Relaxed structures: amorphous Fe72B16Zr12

A learned potential made each cell by melting and quenching, and DFT then relaxed it at 0 K.

A cell of the glass, with its volume free (16 B, 72 Fe and 12 Zr atoms), relaxed in r2SCAN:
100
Lattice="10.6523 0 0 0 10.6523 0 0 0 10.6523" pbc="T T T"
Fe 3.18 5.029 0.042
Fe 9.287 6.943 0.077
Fe 7.764 3.844 0.288
B 4.016 3.153 0.61
Fe 5.585 4.898 0.658
Fe 2.571 7.561 0.775
Fe 10.314 8.923 0.794
Zr 9.392 1.538 1.062
B 0.499 7.014 1.075
Zr 1.624 3.016 1.192
Zr 1.805 10.386 1.174
Fe 5.423 7.622 1.274
Fe 4.617 10.075 1.258
Zr 6.071 1.971 1.359
Zr 7.535 9.492 1.353
B 4.009 6.129 1.573
Fe 7.47 6.257 1.566
Zr 9.905 4.913 1.869
Fe 3.856 4.156 2.327
Fe 1.898 5.819 2.294
Fe 3.715 1.564 2.457
Fe 9.297 7.644 2.672
Fe 7.734 3.674 2.786
Fe 1.193 8.105 2.772
B 5.255 8.915 2.844
Fe 10.162 10.292 2.786
Fe 5.662 5.526 2.986
Fe 7.962 1.241 3.321
Fe 3.787 7.438 3.28
Fe 10.017 2.464 3.388
Fe 5.871 0.058 3.539
Fe 6.774 7.72 3.543
Fe 3.512 10.039 3.499
Fe 1.453 1.422 3.559
B 2.831 3.058 3.55
B 1.334 10.047 3.785
Fe 1.179 4.223 3.955
Fe 8.292 9.592 4.027
B 9.498 4.226 4.248
Fe 7.861 5.59 4.263
Zr 5.591 2.979 4.45
Fe 10.276 6.165 4.37
Fe 3.499 4.986 4.512
B 2.158 8.667 4.491
Fe 10.606 8.728 4.745
B 8.742 7.663 4.753
Fe 10.257 0.515 5.088
Fe 5.465 6.354 5.144
Fe 1.806 6.749 5.171
Fe 2.902 2.064 5.291
Fe 8.222 2.905 5.27
Fe 7.429 0.622 5.531
Fe 3.879 8.34 5.596
Fe 2.351 10.48 5.594
Fe 4.912 0.385 5.728
Fe 0.049 3.07 5.653
Fe 6.312 8.917 5.658
B 0.433 5.261 6.123
Fe 2.279 4.321 6.45
Fe 9.055 4.812 6.406
B 4.565 4.972 6.398
B 3.446 6.32 6.389
Fe 7.672 6.873 6.354
Fe 8.762 9.29 6.427
Fe 10.16 7.243 6.552
Fe 6.601 4.544 6.724
Fe 4.297 3.026 6.886
Fe 1.416 1.76 7.102
Fe 6.538 2.075 7.195
Fe 5.306 6.89 7.41
Zr 0.77 9.515 7.479
Zr 9.334 1.431 7.566
B 6.97 8.294 7.652
Fe 4.989 9.197 7.747
Fe 1.455 6.215 7.754
Fe 7.024 10.394 7.761
Fe 0.374 3.896 7.914
Fe 3.048 7.896 7.856
Zr 3.644 0.727 8.046
Fe 3.696 5.253 8.316
Fe 9.758 6.037 8.422
Fe 8.26 3.756 8.451
Fe 8.816 8.421 8.785
Fe 2.489 3.197 9.051
Zr 7.156 6.082 9.203
Zr 5.42 3.296 9.255
Fe 1.116 1.238 9.482
B 2.54 6.688 9.491
Fe 0.751 7.842 9.563
B 7.755 10.204 9.646
Fe 7.644 1.627 9.666
Fe 6.338 8.608 9.702
Fe 9.821 10.419 9.671
Fe 5.683 0.218 9.842
Fe 4.595 6.892 9.923
Fe 3.572 9.216 9.88
Fe 10.203 3.142 9.95
B 9.287 4.937 10.049
Fe 0.872 5.416 10.22
Fe 3.588 1.288 10.584

A cell of the glass, with its volume free (16 B, 72 Fe and 12 Zr atoms), relaxed in r2SCAN:
100
Lattice="10.6449 0 0 0 10.6449 0 0 0 10.6449" pbc="T T T"
Fe 8.053 4.41 0.237
B 5.373 7.606 0.17
B 5.275 2.243 0.403
B 6.951 2.706 0.504
Zr 9.28 1.811 0.605
Fe 8.743 9.812 0.551
Fe 2.331 10.323 0.634
Fe 4.986 10.135 0.654
Fe 1.506 2.309 0.753
Fe 1.467 6.878 0.778
B 8.813 6.118 0.931
Fe 9.775 7.727 1.434
Fe 3.751 1.715 1.583
Fe 0.031 10.574 1.691
Zr 10.59 4.739 1.834
Zr 3.516 8.084 1.848
Fe 5.422 6.389 1.87
Fe 5.768 3.771 2.013
Zr 3.184 4.664 1.977
Zr 6.854 8.544 2.057
Zr 6.54 1.052 2.246
Fe 8.09 3.163 2.501
Fe 2.087 0.497 2.777
B 2.121 2.57 2.83
Fe 1.093 8.762 2.806
Fe 0 2.116 3.098
Zr 7.793 5.693 3.073
Fe 9.276 9.285 3.349
B 10.18 7.278 3.394
B 3.917 6.368 3.524
Fe 1.664 6.467 3.509
B 5.309 5.329 3.585
Zr 4.353 10.234 3.763
B 0.363 10.572 3.825
Fe 4.034 2.31 3.894
B 9.502 3.941 3.898
Fe 8.8 0.873 3.961
Fe 5.473 7.584 4.053
Fe 1.243 4.026 4.206
Fe 6.198 3.637 4.389
B 8.22 2.852 4.562
Fe 10.209 5.752 4.707
Fe 7.007 9.633 4.697
Fe 1.808 1.654 4.756
Fe 8.38 7.68 4.788
Fe 6.474 1.336 4.978
Fe 3.115 7.739 4.972
Fe 0.273 8.353 5.063
Fe 2.042 9.884 5.26
Zr 3.824 4.798 5.454
Fe 10.157 3.016 5.617
Fe 10.561 0.582 5.697
B 4.988 2.506 5.841
Fe 8.436 4.652 5.803
B 3.277 2.319 5.91
Fe 1.487 6.047 6.128
Zr 6.437 6.319 6.149
Fe 5.189 8.87 6.137
Fe 4.18 0.505 6.305
Fe 8.893 9.725 6.259
Fe 8.323 1.724 6.444
Fe 1.672 3.376 6.587
B 1.646 8.062 6.619
Fe 6.553 3.498 6.876
Zr 9.667 7.058 7.124
Fe 1.934 0.983 7.267
Fe 3.674 7.094 7.386
Fe 6.186 1.102 7.548
B 8.972 3.592 7.458
Fe 2.976 9.365 7.477
Fe 7.341 8.553 7.565
Fe 0.404 9.598 7.629
Fe 4.022 2.933 7.685
Fe 0.119 4.743 7.742
Fe 10.307 1.886 7.871
Fe 2.612 5.018 8.12
Fe 5.017 5.078 8.152
Fe 5.305 9.671 8.365
Fe 7.779 5.17 8.51
Fe 8.591 0.052 8.639
Fe 5.699 7.216 8.783
Fe 1.485 7.271 8.754
Fe 8.05 2.487 8.88
Fe 1.655 2.82 8.951
B 1.918 9.761 9.162
Fe 5.904 3.118 9.271
Fe 9.259 8.478 9.256
Zr 3.736 0.973 9.395
Fe 0.547 0.581 9.688
Fe 10.062 3.687 9.662
Fe 3.615 8.664 9.795
Fe 10.077 6.208 9.939
Fe 6.82 9.151 10.026
Fe 6.678 0.854 10.055
Fe 3.709 3.681 10.115
Fe 3.615 6.281 10.096
Fe 1.506 4.834 10.238
Fe 7.499 6.916 10.354
Fe 0.634 8.868 10.503
Fe 5.759 5.218 10.559

A cell of the glass, with its volume free (16 B, 72 Fe and 12 Zr atoms), relaxed in r2SCAN:
100
Lattice="10.6269 0 0 0 10.6269 0 0 0 10.6269" pbc="T T T"
B 4.493 7.971 0.314
Fe 8.093 9.648 0.334
Fe 7.145 1.497 0.448
B 10.438 6.268 0.424
Fe 8.347 5.133 0.451
Zr 1.913 8.25 0.555
Fe 0.073 10.013 0.615
Fe 0.024 4.079 0.798
Fe 3.84 6.096 0.8
Zr 2.615 3.074 1.104
Fe 9.418 1.266 1.266
Fe 5.741 9.959 1.28
Zr 5.739 4.12 1.489
Fe 9.461 7.815 1.522
Fe 3.443 0.166 1.567
Zr 6.565 7.144 1.586
Fe 1.166 0.958 1.808
Fe 1.632 6.148 1.95
Fe 8.416 3.247 2.171
Fe 3.964 8.477 2.247
Fe 5.147 1.762 2.269
B 3.402 4.967 2.364
B 7.715 9.151 2.433
Fe 9.851 5.579 2.519
Fe 7.375 0.563 2.614
Fe 0.057 2.769 2.941
Fe 1.593 9.607 3.024
Fe 9.668 9.855 2.984
Fe 7.67 5.178 3.376
B 2.384 7.636 3.372
Fe 4.182 6.443 3.505
B 0.382 0.736 3.742
Fe 4.085 3.628 3.662
Fe 8.27 7.621 3.739
Fe 5.929 8.695 3.671
Fe 0.319 7.686 3.759
Zr 2.72 1.44 4.01
Zr 1.473 4.691 4.038
Fe 9.071 1.407 4.061
Fe 6.832 2.638 4.089
Fe 5.32 0.432 4.152
B 6.397 6.721 4.211
Fe 3.614 9.203 4.533
Fe 5.761 4.795 4.732
Fe 9.208 3.779 4.841
Fe 7.661 10.008 4.75
Fe 9.63 6.149 4.963
Fe 0.493 2.112 5.384
Fe 2.366 7.379 5.523
B 7.065 7.97 5.498
Fe 4.867 2.737 5.704
Fe 3.448 5.28 5.662
Fe 9.285 8.656 5.681
Fe 4.983 7.164 5.779
B 0.328 7.451 5.848
Zr 1.103 9.883 5.785
Fe 7.47 5.924 5.952
Fe 5.654 9.424 6.11
Fe 3.941 0.639 6.227
Fe 6.587 1.038 6.256
Fe 2.523 3.255 6.282
Fe 0.702 5.482 6.438
B 2.091 1.359 6.602
Zr 9.225 0.993 6.718
Fe 7.488 3.342 6.767
B 9.168 4.978 6.763
Fe 3.5 9.067 7.122
Fe 10.494 3.498 7.242
Zr 5.21 4.735 7.446
Fe 9.35 7.054 7.434
B 5.584 2.228 7.664
Fe 6.481 7.205 7.698
Fe 1.169 7.451 7.786
B 10.27 9.256 7.76
B 2.755 0.301 7.938
Fe 2.33 4.904 8.001
Zr 7.779 9.374 7.985
Fe 5.12 0.103 8.154
Fe 0.842 1.335 8.17
Fe 3.55 2.337 8.337
Fe 7.837 5.156 8.43
Fe 7.16 1.295 8.657
Zr 3.734 7.124 8.726
Fe 1.522 9.523 8.79
Fe 10.275 5.427 9.025
Fe 9.726 0.158 9.316
Fe 1.289 3.326 9.315
Fe 6.33 3.424 9.441
Zr 9.086 2.865 9.555
Fe 10.181 8.164 9.626
Fe 6.037 8.493 9.743
Fe 3.92 4.341 9.787
Fe 8.101 7.158 9.818
Fe 5.963 5.903 9.909
Fe 3.953 9.755 9.923
B 6.258 10.527 9.93
Fe 2.183 0.758 10.118
Fe 1.722 5.616 10.202
Fe 4.805 1.591 10.359
B 0.439 1.784 10.577

A cell of the glass, with its volume free (16 B, 72 Fe and 12 Zr atoms), relaxed in r2SCAN:
100
Lattice="10.6689 0 0 0 10.6689 0 0 0 10.6689" pbc="T T T"
B 2.194 9.244 0.178
B 0.584 10.12 0.152
Fe 4.52 3.45 0.326
Fe 2.465 7.157 0.272
B 0.479 1.198 0.428
Fe 0.154 3.782 0.621
Fe 5.716 7.15 0.765
Fe 0.005 8.084 0.943
Fe 2.597 4.618 1.104
Fe 2.402 0.322 1.184
Zr 5.707 0.797 1.197
Zr 8.841 5.587 1.221
B 5.196 5.163 1.299
Fe 8.178 8.401 1.406
Fe 4.027 8.879 1.395
Fe 6.659 3.526 1.641
Fe 8.966 2.387 1.723
Fe 0.857 6.004 1.963
Fe 3.413 2.287 2.122
Fe 7.893 0.067 2.296
Fe 3.766 6.494 2.305
Zr 10.291 10.403 2.397
Fe 0.9 2.301 2.493
Fe 6.073 8.968 2.502
Zr 1.871 8.512 2.999
B 7.339 1.903 3.108
Fe 4.489 4.324 3.083
Fe 9.656 7.531 3.144
B 2.022 0.465 3.182
Zr 6.561 6.455 3.25
Fe 4.04 0.028 3.338
Fe 10.163 4.228 3.266
Fe 2.086 4.515 3.521
B 7.928 8.802 3.517
Fe 5.39 2.333 3.723
Fe 7.669 3.917 3.749
B 8.855 5.72 3.895
Fe 9.33 1.961 4.047
Fe 6.298 0.15 4.109
Fe 4.376 8.346 4.062
Fe 2.799 2.027 4.428
Fe 0.622 0.67 4.615
Fe 4.03 5.951 4.874
Fe 0.089 6.11 4.865
Fe 8.452 10.385 4.858
Fe 8.549 7.347 5.338
Fe 6.633 8.686 5.309
Fe 2.67 10.029 5.256
B 4.794 10.059 5.335
B 1.954 5.35 5.41
Fe 7.325 1.987 5.526
Zr 0.723 3.148 5.518
Fe 2.029 7.413 5.603
Zr 10.501 9.043 5.564
Fe 5.747 3.9 5.653
Fe 6.275 6.196 5.748
Fe 4.567 1.503 5.87
Fe 3.35 3.86 6.015
Zr 8.8 4.608 6.145
Fe 9.571 1.109 6.446
B 2.933 5.828 6.723
Fe 6.253 0.042 6.756
Zr 4.35 8.085 6.751
Fe 1.295 0.693 6.864
B 6.206 2.27 7.26
Fe 0.871 5.252 7.278
Fe 1.734 9.043 7.358
Fe 4.761 5.636 7.62
Fe 10.223 7.21 7.559
Fe 8.137 9.558 7.608
Fe 3.747 10.487 7.674
Fe 2.771 2.237 7.778
Fe 6.985 4.171 7.924
B 4.857 1.478 7.976
Zr 7.175 7.059 8.007
Fe 8.087 1.744 8.129
Fe 4.696 3.497 8.24
Fe 10.306 10.22 8.26
Fe 2.371 6.828 8.378
B 5.858 9.226 8.367
Zr 0.048 2.627 8.684
Fe 9.147 5.28 8.897
Fe 6.221 0.387 9.103
Fe 2.405 4.426 9.083
B 2.798 8.776 9.107
Fe 1.821 0.248 9.294
Fe 4.681 7.708 9.329
Fe 0.782 8.5 9.478
Fe 9.151 7.983 9.683
Fe 4.008 1.489 9.842
Fe 6.394 2.594 9.752
Fe 0.498 5.978 9.996
Fe 4.235 9.865 10
Fe 4.198 5.617 10.099
Fe 8.532 3.352 10.211
Fe 6.557 5.073 10.196
Fe 6.76 9.028 10.22
Zr 8.786 0.251 10.354
B 7.495 7.057 10.467
Fe 2.063 2.505 10.582
